Computed properties of V5RuGe2 (P-4m2)

The starting structure is a guess, made by putting other elements into another crystal's structure, and relaxing or resizing it with learned potentials.

The DFT code relaxed the cell in r2SCAN, with the DFT code's soft PAW datasets, plane waves to 500 eV, Gaussian smearing of 0.1 eV. A copy was also relaxed with the hybrid HSE06.

Computing times, on virtual CPUs of a shared AMD EPYC server
Method | k-points | One run
r2SCAN | 8×8×8 | 69 s on 1 CPU
r2SCAN+SOC | 8×8×8 | 94 s on 2 CPUs
HSEsol | 7×7×7 | 49 s on 6 CPUs
HSE06 | 7×7×7 | 53 s on 6 CPUs
One run is the wall time to compute the 8-atom cell from scratch, at fixed geometry with those k-points, plus any analysis of its bands, orbitals and charges, which differs between methods.

The resistivity is only the part that phonons cause in a perfect, ordered crystal, by the Boltzmann equation with harmonic phonons and no thermal expansion. In tests, half of 74 compounds measured 1.1 to 2 times r2SCAN's value, or 1.2 to 2.1 times PBEsol's, in part from their defects. A quarter measured more, carbides often several times as much, and a few about a third less than was computed. With a mean free path under about 3 nm a real metal's resistivity begins to saturate. That is left out, and may be why PBEsol puts titanium's and vanadium's about 25% high. Vanadium's is 60% high in r2SCAN, which makes its coupling too strong. The mean over directions is the inverse of the mean conductivity, and is near a polycrystal's value. HSE06 tends to make a metal's bands too wide and its moments too large, so a GGA is often nearer to measurement.

Formation energy (eV/atom): r2SCAN gives −0.478, HSE06 gives −0.559
Volume per atom (Å³): r2SCAN gives 13.17, HSE06 gives 12.98
Resistivity from phonons at 300 K (mean over directions), in μΩ cm: r2SCAN gives 70.0

It has no band gap in r2SCAN, and the states at the Fermi level are mainly V d. It has none in HSEsol or HSE06 either.

At 0 K, r2SCAN finds no imaginary vibration in a supercell of 216 atoms.

The crystal is tetragonal (P-4m2). Its primitive cell in POSCAR format:
V5RuGe2
1.0
4.7059 0 0
0 4.7059 0
0 0 4.7577
V Ge Ru
5 2 1
Direct
0 0 0
0.2513 0.5 0.2496
0.5 0.7487 0.7504
0.7487 0.5 0.2496
0.5 0.2513 0.7504
0 0.5 0.7579
0.5 0 0.2421
0 0 0.5